Relaxed point defects in In4SbSe3 (I4/mmm)

Each is one defect in a periodic cell, named by the atoms that it adds and removes. Nearby atoms may have rearranged, and its site needn't be the most stable one. Unless it was free, the lattice is the bulk crystal's, which may come from another functional.

One In vacancy (In23Sb6Se18), relaxed in r2SCAN+rVV10:
47
Lattice="2.9503 -8.851 -5.8343 2.9503 8.851 -5.8343 11.8014 23.6027 0" pbc="T T T"
Sb 5.909 -0.004 -11.611
Se 5.913 3.041 -8.785
In 8.852 8.853 -8.833
Se 11.827 14.763 -8.769
Se 14.795 17.646 -8.774
In 14.787 20.704 -8.817
In 5.922 5.857 -8.715
Se 8.813 5.919 -8.717
Se 8.83 11.78 -8.736
In 11.792 11.799 -8.705
In 11.723 17.694 -8.729
Se 14.675 23.609 -8.741
In 5.898 -2.895 -5.872
In 2.997 -0.001 -5.859
In 5.902 2.905 -5.883
Sb 8.866 8.855 -5.864
Se 11.808 11.799 -5.853
In 8.8 17.702 -5.874
Se 11.819 17.709 -5.864
In 2.947 -5.912 -5.825
Sb 2.951 2.942 -5.838
Sb 8.851 2.961 -5.839
In 2.963 5.912 -5.809
Se 5.9 5.911 -5.846
In 8.865 5.906 -5.827
In 5.891 8.852 -5.817
Se 5.899 11.787 -5.839
In 8.841 11.804 -5.848
Sb 8.835 14.743 -5.811
In 11.813 14.757 -5.8
In 11.801 20.659 -5.831
Sb 14.752 20.663 -5.839
Se 11.793 23.605 -5.812
In 11.809 26.537 -5.839
Se 5.898 -0.002 -5.716
In 5.842 5.947 -2.964
In 5.874 11.769 -2.973
In 11.858 17.664 -2.986
Se 2.946 -0.002 -2.909
In 2.925 2.992 -2.885
Se 2.946 5.812 -2.929
Se 5.963 8.851 -2.924
Se 8.835 11.812 -2.942
Se 8.844 17.695 -2.925
Se 11.822 20.681 -2.935
In 8.921 14.75 -2.846
In 11.802 23.611 -2.828
